Relaxed structures: Ia-3 AgSbF6(100) on P63/m PrBr3(11-20)

2 cells of AgSbF6(100) on 3 of PrBr3(11-20), with [011] along [0001]; the film is strained by +1.4% and −1.7% in the plane and +0.4% along its normal. The learned potential PET-MAD placed the film on the substrate, for up to three pairs of terminations. DFT then relaxed up to 6 Å on each side of the interface, with the rest of the substrate held and the rest of the film rigid, and the same atoms of each slab alone.

The interface (32 Ag, 90 Br, 192 F, 30 Pr and 32 Sb atoms), relaxed in r2SCAN+rVV10:
376
Lattice="13.3248 0 0 0 13.7427 0 0 0 53.76" pbc="T T F"
Br 3.335 11.335 7.074
Br 7.776 11.335 7.074
Br 12.218 11.335 7.074
Br 1.114 0.577 7.8
Br 5.556 0.577 7.8
Br 9.997 0.577 7.8
Br 1.112 4.038 8.094
Br 5.553 4.038 8.094
Br 9.995 4.038 8.094
Pr 1.109 11.469 9.104
Pr 5.55 11.469 9.104
Pr 9.992 11.469 9.104
Pr 3.33 2.319 9.184
Pr 7.771 2.319 9.184
Pr 12.213 2.319 9.184
Br 3.334 9.444 9.959
Br 7.776 9.444 9.959
Br 12.217 9.444 9.959
Br 3.331 13.158 10.382
Br 7.772 13.158 10.382
Br 12.214 13.158 10.382
Br 3.333 4.829 11.009
Br 7.775 4.829 11.009
Br 12.216 4.829 11.009
Br 1.112 2.034 11.288
Br 5.553 2.034 11.288
Br 9.995 2.034 11.288
Br 1.112 7.454 11.886
Br 5.553 7.454 11.886
Br 9.995 7.454 11.886
Br 1.11 11.096 12.274
Br 5.552 11.096 12.274
Br 9.993 11.096 12.274
Pr 1.11 4.581 13.149
Pr 5.552 4.581 13.149
Pr 9.994 4.581 13.149
Pr 3.331 9.162 13.149
Pr 7.773 9.162 13.149
Pr 12.214 9.162 13.149
Br 3.331 2.639 13.99
Br 7.773 2.639 13.99
Br 12.214 2.639 13.99
Br 3.331 6.28 14.41
Br 7.773 6.28 14.41
Br 12.214 6.28 14.41
Br 3.331 11.694 15.014
Br 7.773 11.694 15.014
Br 12.214 11.694 15.014
Br 1.11 8.919 15.251
Br 5.552 8.919 15.251
Br 9.994 8.919 15.251
Br 1.11 0.591 15.855
Br 5.552 0.591 15.855
Br 9.994 0.591 15.855
Br 1.11 4.232 16.275
Br 5.552 4.232 16.275
Br 9.994 4.232 16.275
Pr 3.331 2.29 17.116
Pr 7.773 2.29 17.116
Pr 12.214 2.29 17.116
Pr 1.11 11.452 17.116
Pr 5.552 11.452 17.116
Pr 9.994 11.452 17.116
Br 3.331 9.511 17.957
Br 7.773 9.511 17.957
Br 12.214 9.511 17.957
Br 3.331 13.152 18.377
Br 7.773 13.152 18.377
Br 12.214 13.152 18.377
Br 3.331 4.823 18.981
Br 7.773 4.823 18.981
Br 12.214 4.823 18.981
Br 1.11 2.048 19.218
Br 5.552 2.048 19.218
Br 9.994 2.048 19.218
Br 1.11 7.462 19.822
Br 5.552 7.462 19.822
Br 9.994 7.462 19.822
Br 1.11 11.103 20.242
Br 5.552 11.103 20.242
Br 9.994 11.103 20.242
Pr 1.11 4.581 21.083
Pr 5.552 4.581 21.083
Pr 9.994 4.581 21.083
Pr 3.331 9.162 21.083
Pr 7.773 9.162 21.083
Pr 12.214 9.162 21.083
Br 3.321 2.62 21.902
Br 7.767 2.609 21.885
Br 12.232 2.623 21.903
Br 3.326 6.291 22.323
Br 7.772 6.285 22.317
Br 12.219 6.288 22.319
Br 7.757 11.687 22.937
Br 3.336 11.623 22.987
Br 12.202 11.64 22.979
Br 1.089 8.91 23.238
Br 5.559 8.906 23.23
Br 9.988 8.909 23.234
Br 1.101 0.462 23.689
Br 10.012 0.523 23.734
Br 5.541 0.502 23.751
Br 10.003 4.258 24.135
Br 1.118 4.257 24.199
Br 5.546 4.254 24.157
Pr 7.776 2.227 24.915
Pr 3.282 2.172 24.967
Pr 12.275 2.199 24.973
Pr 9.937 11.431 25.043
Pr 1.107 11.428 25.075
Pr 5.579 11.41 25.085
Br 3.262 9.573 26.136
Br 7.765 9.749 26.143
Br 12.207 9.699 26.228
Br 3.348 13.094 26.395
Br 7.789 13.229 26.39
Br 12.152 13.16 26.406
Br 1.13 2.205 26.928
Br 5.529 2.382 26.926
Br 10.005 2.545 26.905
Ag 2.591 8.571 28.526
Ag 12.31 10.88 28.634
Ag 5.776 4.066 28.933
F 1.365 11.065 28.927
Ag 9.208 1.383 29.008
F 2.525 3.64 29.141
F 8.123 4.15 29.097
F 0.307 8.38 29.099
F 6.153 9.117 29.099
F 9.017 10.391 29.135
F 12.53 2.143 29.234
F 6.911 1.4 29.335
F 3.918 10.793 29.328
F 11.071 8.639 29.44
F 6.41 6.51 29.486
F 2.014 6.18 29.563
F 8.592 12.906 29.643
F 12.996 13.355 29.602
F 4.305 1.645 29.675
F 10.683 3.951 29.675
F 2.721 13.19 29.836
F 12.249 6.21 29.915
F 9.416 6.351 30.01
F 4.092 7.715 30.048
F 5.521 12.986 30.108
F 10.97 11.784 30.243
F 4.364 5.05 30.395
Sb 2.531 11.435 30.437
Sb 12.434 7.955 30.55
F 10.701 0.724 30.59
Sb 9.208 4.601 30.625
Sb 5.905 7.987 30.577
Sb 2.497 4.719 30.674
Sb 9.143 11.418 30.701
Sb 5.691 0.993 30.758
Sb 12.581 1.056 30.761
F 2.251 9.621 30.979
F 1.081 1.388 31.11
F 0.695 4.355 31.084
F 8.893 2.799 31.214
F 7.684 8.246 31.158
F 12.698 9.749 31.152
F 7.358 11.091 31.204
F 5.971 2.801 31.325
F 1.051 11.916 31.511
F 7.65 5.107 31.587
F 0.558 7.412 31.651
F 5.266 9.408 31.669
F 7.171 0.451 31.819
F 3.058 3.275 31.777
F 9.775 9.973 31.753
F 12.08 2.513 31.876
F 3.657 11.72 31.931
F 11.279 7.594 32.009
F 5.577 6.84 32.059
F 4.54 0.634 32.216
F 10.247 4.959 32.17
F 2.678 5.859 32.181
F 9.416 12.564 32.186
F 12.456 13.62 32.244
Ag 12.482 4.668 32.964
Ag 2.427 8.08 33.04
Ag 5.784 11.436 33.019
Ag 9.109 1.125 33.074
Ag 5.818 4.595 33.065
Ag 9.135 8.006 33.062
Ag 12.569 11.392 33.092
Ag 2.453 1.367 33.157
F 0.3 1.491 34.027
F 6.131 2.329 34.036
F 8.785 3.369 34.037
F 1.284 4.208 34.021
F 6.963 8.362 34.027
F 12.794 9.2 34.036
F 2.122 10.24 34.037
F 7.947 11.079 34.021
F 11.005 1.743 34.403
F 3.905 3.955 34.397
F 8.536 6.003 34.36
F 13.049 6.58 34.365
F 4.342 8.615 34.403
F 10.567 10.826 34.397
F 1.874 12.874 34.36
F 6.386 13.451 34.365
F 3.998 0.878 34.912
F 10.925 4.821 34.908
F 5.529 6.213 34.886
F 2.716 6.349 34.879
F 10.66 7.75 34.912
F 4.263 11.692 34.908
F 12.192 13.084 34.886
F 9.378 13.22 34.879
Sb 5.793 1.137 35.478
Sb 12.447 1.129 35.479
Sb 2.462 4.565 35.476
Sb 9.128 4.573 35.47
Sb 5.784 8 35.479
Sb 12.456 8.008 35.478
Sb 2.465 11.444 35.47
Sb 9.124 11.436 35.476
F 7.589 1.391 36.042
F 7.333 4.318 36.038
F 0.927 8.262 36.042
F 0.671 11.189 36.038
F 2.21 2.778 36.07
F 12.704 2.91 36.08
F 8.872 9.649 36.07
F 6.042 9.781 36.08
F 0.562 0.521 36.561
F 5.203 2.573 36.581
F 9.715 3.141 36.582
F 1.025 5.173 36.562
F 7.225 7.393 36.561
F 11.865 9.444 36.581
F 3.053 10.012 36.582
F 7.687 12.044 36.562
F 11.271 0.772 36.934
F 3.641 4.927 36.927
F 9.465 5.766 36.911
F 12.124 6.814 36.92
F 4.609 7.644 36.934
F 10.303 11.799 36.927
F 2.802 12.638 36.911
F 5.461 13.685 36.92
Ag 2.459 1.133 37.888
Ag 9.12 1.157 37.898
Ag 5.799 4.588 37.872
Ag 12.446 4.569 37.875
Ag 2.458 8.029 37.898
Ag 9.121 8.005 37.888
Ag 5.784 11.44 37.875
Ag 12.461 11.46 37.872
F 6.963 1.491 38.842
F 7.947 4.208 38.836
F 0.3 8.362 38.842
F 1.284 11.079 38.836
F 12.794 2.329 38.851
F 2.122 3.369 38.852
F 6.131 9.2 38.851
F 8.785 10.24 38.852
F 4.342 1.743 39.218
F 10.567 3.955 39.212
F 1.874 6.003 39.176
F 6.386 6.58 39.181
F 11.005 8.615 39.218
F 3.905 10.826 39.212
F 8.536 12.874 39.176
F 13.049 13.451 39.181
F 10.66 0.878 39.727
F 4.263 4.821 39.723
F 12.192 6.213 39.702
F 9.378 6.349 39.694
F 3.998 7.75 39.727
F 10.925 11.692 39.723
F 5.529 13.084 39.702
F 2.716 13.22 39.694
Sb 5.784 1.129 40.294
Sb 12.456 1.137 40.293
Sb 2.465 4.573 40.285
Sb 9.124 4.565 40.291
Sb 5.793 8.008 40.293
Sb 12.447 8 40.294
Sb 2.462 11.436 40.291
Sb 9.128 11.444 40.285
F 0.927 1.391 40.857
F 8.872 2.778 40.885
F 6.042 2.91 40.895
F 0.671 4.318 40.853
F 7.589 8.262 40.857
F 2.21 9.649 40.885
F 12.704 9.781 40.895
F 7.333 11.189 40.853
F 7.225 0.521 41.376
F 11.865 2.573 41.396
F 3.053 3.141 41.398
F 7.687 5.173 41.377
F 0.562 7.393 41.376
F 5.203 9.444 41.396
F 9.715 10.012 41.398
F 1.025 12.044 41.377
F 4.609 0.772 41.75
F 10.303 4.927 41.742
F 2.802 5.766 41.726
F 5.461 6.814 41.735
F 11.271 7.644 41.75
F 3.641 11.799 41.742
F 9.465 12.638 41.726
F 12.124 13.685 41.735
Ag 9.353 1.152 42.606
Ag 5.545 4.555 42.596
Ag 2.691 8.023 42.606
Ag 12.207 11.426 42.596
Ag 2.421 0.978 42.676
Ag 12.501 4.769 42.654
Ag 9.083 7.849 42.676
Ag 5.839 11.641 42.654
F 6.16 2.432 43.657
F 8.754 3.279 43.658
F 12.822 9.304 43.657
F 2.092 10.15 43.658
F 0.437 1.4 43.922
F 1.149 4.306 43.931
F 7.099 8.271 43.922
F 7.811 11.178 43.931
F 3.729 3.933 44.049
F 10.392 10.804 44.049
F 11.174 1.748 44.059
F 8.559 5.933 44.145
F 4.512 8.619 44.059
F 1.896 12.805 44.145
F 13.055 6.652 44.153
F 6.393 13.523 44.153
F 5.539 6.134 44.439
F 2.714 6.438 44.442
F 12.202 13.005 44.439
F 9.376 13.309 44.442
F 4.073 0.938 44.482
F 10.86 4.749 44.47
F 10.736 7.809 44.482
F 4.198 11.62 44.47
Sb 12.444 0.964 45.245
Sb 5.847 1.312 45.154
Sb 9.087 4.398 45.151
Sb 2.475 4.735 45.246
Sb 5.782 7.835 45.245
Sb 12.509 8.183 45.154
Sb 2.425 11.27 45.151
Sb 9.137 11.606 45.246
F 7.588 1.503 45.802
F 7.35 4.233 45.812
F 0.926 8.374 45.802
F 0.688 11.104 45.812
F 12.799 2.69 45.999
F 2.12 3.014 46.008
F 6.137 9.561 45.999
F 8.782 9.886 46.008
F 5.067 2.665 46.2
F 9.856 3.045 46.203
F 11.729 9.536 46.2
F 3.194 9.916 46.203
F 0.51 0.298 46.37
F 1.097 5.413 46.376
F 7.172 7.17 46.37
F 7.76 12.284 46.376
F 5.359 0.165 46.643
F 11.168 0.677 46.575
Ag 2.795 0.979 46.636
Ag 12.135 4.735 46.625
F 3.751 5.026 46.57
F 9.602 5.548 46.636
F 12.021 7.036 46.643
F 4.505 7.549 46.575
Ag 9.457 7.85 46.636
Ag 5.472 11.606 46.625
F 10.413 11.897 46.57
F 2.94 12.42 46.636

The strained slab of Ia-3 AgSbF6(100) alone (32 Ag, 192 F and 32 Sb atoms), relaxed in r2SCAN+rVV10:
256
Lattice="13.3248 0 0 0 13.7427 0 0 0 30.72" pbc="T T F"
Ag 8.921 1.547 6.578
F 6.602 1.742 6.58
F 8.276 4.018 6.569
Ag 5.958 4.216 6.6
Ag 2.246 8.41 6.587
F 13.251 8.617 6.577
F 1.621 10.886 6.567
Ag 12.627 11.094 6.601
F 12.913 2.288 6.689
F 1.98 3.484 6.675
F 6.256 9.156 6.692
F 8.646 10.364 6.67
F 1.654 6.116 6.925
F 6.548 6.519 6.928
F 8.326 12.995 6.932
F 13.213 13.398 6.926
F 4.083 1.851 7.141
F 10.789 3.897 7.149
F 10.738 8.723 7.14
F 4.132 10.77 7.147
F 10.854 0.77 7.396
F 4.023 5.015 7.394
F 9.432 6.303 7.418
F 12.101 6.317 7.42
F 4.191 7.646 7.386
F 10.691 11.882 7.401
F 2.77 13.175 7.417
F 5.444 13.187 7.423
Sb 12.62 1.068 8.059
Sb 5.533 1.174 8.101
Sb 9.334 4.576 8.1
Sb 2.256 4.701 8.051
Sb 5.956 7.934 8.059
Sb 12.188 8.048 8.1
Sb 2.677 11.447 8.1
Sb 8.922 11.574 8.053
F 1.031 1.313 8.771
F 9.038 2.801 8.781
F 5.824 2.948 8.789
F 0.52 4.439 8.757
F 7.691 8.173 8.773
F 2.382 9.671 8.78
F 12.478 9.822 8.787
F 7.185 11.313 8.756
F 7.13 0.708 9.023
F 7.733 5.038 9.015
F 0.464 7.588 9.019
F 1.07 11.907 9.011
F 11.906 2.376 9.245
F 2.972 3.389 9.232
F 5.245 9.247 9.243
F 9.631 10.257 9.232
F 2.632 5.971 9.425
F 5.563 6.661 9.428
F 9.301 12.842 9.428
F 12.231 13.536 9.428
F 4.507 0.747 9.631
F 10.347 4.997 9.639
F 11.171 7.622 9.635
F 3.685 11.873 9.641
Ag 8.881 1.146 10.66
Ag 2.478 1.502 10.679
Ag 12.397 4.289 10.661
Ag 5.982 4.613 10.656
Ag 2.216 8.016 10.66
Ag 9.139 8.373 10.68
Ag 5.734 11.16 10.659
Ag 12.645 11.486 10.655
F 0.279 1.52 11.537
F 6.11 2.359 11.546
F 8.763 3.398 11.547
F 1.262 4.237 11.531
F 6.941 8.392 11.537
F 12.772 9.23 11.546
F 2.1 10.27 11.547
F 7.925 11.109 11.531
F 10.983 1.773 11.913
F 3.883 3.985 11.907
F 8.514 6.033 11.871
F 13.027 6.609 11.876
F 4.32 8.644 11.913
F 10.546 10.856 11.907
F 1.852 12.904 11.871
F 6.364 13.481 11.876
F 3.976 0.908 12.422
F 10.903 4.85 12.418
F 5.508 6.242 12.397
F 2.694 6.379 12.389
F 10.639 7.779 12.422
F 4.241 11.721 12.418
F 12.17 13.114 12.397
F 9.357 13.25 12.389
Sb 5.772 1.167 12.988
Sb 12.425 1.158 12.989
Sb 2.44 4.595 12.986
Sb 9.106 4.602 12.98
Sb 5.762 8.03 12.989
Sb 12.434 8.038 12.988
Sb 2.443 11.474 12.98
Sb 9.102 11.466 12.986
F 7.312 4.348 13.548
F 0.649 11.219 13.548
F 7.567 1.42 13.552
F 2.188 2.808 13.58
F 12.683 2.939 13.59
F 0.905 8.292 13.552
F 8.85 9.679 13.58
F 6.02 9.811 13.59
F 0.541 0.551 14.071
F 5.181 2.603 14.091
F 9.693 3.171 14.093
F 1.003 5.202 14.072
F 7.203 7.422 14.071
F 11.844 9.474 14.091
F 3.031 10.042 14.093
F 7.666 12.074 14.072
F 11.249 0.802 14.445
F 3.619 4.957 14.437
F 9.443 5.796 14.421
F 12.102 6.844 14.43
F 4.587 7.673 14.445
F 10.281 11.828 14.437
F 2.78 12.667 14.421
F 5.439 13.715 14.43
Ag 2.437 1.163 15.398
Ag 9.098 1.187 15.408
Ag 5.777 4.618 15.382
Ag 12.424 4.598 15.386
Ag 9.1 8.034 15.398
Ag 2.436 8.059 15.408
Ag 5.762 11.47 15.386
Ag 12.439 11.489 15.382
F 7.925 4.237 16.346
F 1.262 11.109 16.346
F 6.941 1.52 16.352
F 12.772 2.359 16.361
F 2.1 3.398 16.362
F 0.279 8.392 16.352
F 6.11 9.23 16.361
F 8.763 10.27 16.362
F 4.32 1.773 16.728
F 10.546 3.985 16.723
F 1.852 6.033 16.686
F 6.364 6.609 16.691
F 10.983 8.644 16.728
F 3.883 10.856 16.723
F 8.514 12.904 16.686
F 13.027 13.481 16.691
F 10.639 0.908 17.238
F 4.241 4.85 17.233
F 12.17 6.242 17.212
F 9.357 6.379 17.204
F 3.976 7.779 17.238
F 10.903 11.721 17.233
F 5.508 13.114 17.212
F 2.694 13.25 17.204
Sb 5.762 1.158 17.805
Sb 12.434 1.167 17.803
Sb 2.443 4.602 17.795
Sb 9.102 4.595 17.801
Sb 5.772 8.038 17.803
Sb 12.425 8.03 17.805
Sb 2.44 11.466 17.801
Sb 9.106 11.474 17.795
F 0.905 1.42 18.367
F 8.85 2.808 18.395
F 6.02 2.939 18.405
F 0.649 4.348 18.364
F 7.567 8.292 18.367
F 2.188 9.679 18.395
F 12.683 9.811 18.405
F 7.312 11.219 18.364
F 7.203 0.551 18.886
F 11.844 2.603 18.907
F 3.031 3.171 18.908
F 7.666 5.202 18.887
F 0.541 7.422 18.886
F 5.181 9.474 18.907
F 9.693 10.042 18.908
F 1.003 12.074 18.887
F 2.78 5.796 19.236
F 5.439 6.844 19.245
F 9.443 12.667 19.236
F 12.102 13.715 19.245
F 4.587 0.802 19.26
F 10.281 4.957 19.252
F 11.249 7.673 19.26
F 3.619 11.828 19.252
Ag 9.331 1.181 20.116
Ag 5.523 4.585 20.106
Ag 2.669 8.053 20.116
Ag 12.185 11.456 20.106
Ag 2.399 1.008 20.186
Ag 12.48 4.799 20.164
Ag 9.062 7.879 20.186
Ag 5.817 11.67 20.164
F 6.138 2.462 21.168
F 8.733 3.308 21.168
F 12.801 9.333 21.168
F 2.07 10.18 21.168
F 0.415 1.43 21.432
F 1.127 4.336 21.442
F 7.077 8.301 21.432
F 7.789 11.207 21.442
F 11.153 1.778 21.569
F 3.708 3.962 21.56
F 4.49 8.649 21.569
F 10.37 10.834 21.56
F 8.537 5.963 21.655
F 13.034 6.681 21.663
F 1.874 12.834 21.655
F 6.371 13.553 21.663
F 5.517 6.164 21.95
F 12.18 13.035 21.95
F 4.051 0.967 21.992
F 10.838 4.778 21.98
F 2.692 6.468 21.953
F 10.714 7.839 21.992
F 4.176 11.65 21.98
F 9.354 13.339 21.953
Sb 5.825 1.341 22.664
Sb 9.065 4.428 22.661
Sb 12.488 8.213 22.664
Sb 2.403 11.299 22.661
Sb 12.422 0.993 22.756
Sb 2.453 4.765 22.756
Sb 5.76 7.865 22.756
Sb 9.116 11.636 22.756
F 7.566 1.533 23.312
F 7.328 4.262 23.323
F 0.904 8.404 23.312
F 0.666 11.133 23.323
F 12.777 2.719 23.509
F 2.098 3.044 23.518
F 6.115 9.591 23.509
F 8.76 9.915 23.518
F 5.045 2.694 23.711
F 9.835 3.074 23.713
F 11.707 9.566 23.711
F 3.172 9.946 23.713
F 0.488 0.328 23.88
F 1.075 5.443 23.886
F 7.151 7.199 23.88
F 7.738 12.314 23.886
F 11.146 0.707 24.085
Ag 2.773 1.008 24.146
Ag 12.113 4.764 24.135
F 3.729 5.055 24.08
F 9.58 5.578 24.147
F 4.484 7.578 24.085
Ag 9.436 7.88 24.146
Ag 5.451 11.636 24.135
F 10.391 11.926 24.08
F 2.918 12.449 24.147
F 5.337 0.194 24.153
F 11.999 7.066 24.153
